Relaxed surfaces of CaSnLiCuS4 (I-4)

Miller indices refer to the conventional cell with roughly a = 6.4 Å, c = 8.2 Å. A slab's termination, or an adsorbate's site, needn't be the most stable one. Unless it was free, the lattice is the bulk crystal's, which may come from another functional.

A (001) slab (6 Ca, 6 Cu, 6 Li, 24 S and 6 Sn atoms), relaxed in r2SCAN+rVV10 with the first 20 atoms held:
48
Lattice="8.8975 0 0 0 8.8975 0 0 0 28.0582" pbc="T T F"
Cu 2.224 2.224 11.856
Li 6.673 2.224 11.856
Li 2.224 6.673 11.856
Cu 6.673 6.673 11.856
S 4.381 1.986 12.688
S 0.067 2.463 12.688
S 8.83 6.434 12.688
S 4.516 6.912 12.688
Ca 0 0 14.029
Sn 4.449 0 14.029
Sn 0 4.449 14.029
Ca 4.449 4.449 14.029
S 6.434 0.067 15.37
S 6.912 4.381 15.37
S 1.986 4.516 15.37
S 2.463 8.83 15.37
Li 2.224 2.224 16.202
Cu 6.673 2.224 16.202
Cu 2.224 6.673 16.202
Li 6.673 6.673 16.202
Li 2.224 2.224 7.837
S 8.883 2.126 8.41
S 4.463 2.323 8.41
S 4.351 6.529 8.407
S 0.098 6.817 8.407
Cu 2.224 6.673 8.455
Sn 0.017 0.044 9.582
Sn 4.432 4.405 9.582
Ca 4.476 0.006 10.092
Ca 8.87 4.443 10.092
S 1.909 0.071 11.091
S 2.539 4.378 11.091
S 6.322 4.512 11.081
S 7.024 8.835 11.081
S 8.837 1.809 16.881
S 4.509 2.64 16.881
S 4.295 6.454 17.222
S 0.154 6.892 17.222
Ca 4.714 0.165 18.072
Ca 8.632 4.284 18.072
Sn 8.784 0.04 18.55
Sn 4.562 4.409 18.55
Li 2.224 6.673 18.801
S 2.127 0.094 19.605
Cu 2.224 2.224 19.589
S 2.321 4.355 19.605
S 6.827 0.049 19.778
S 6.519 4.399 19.778
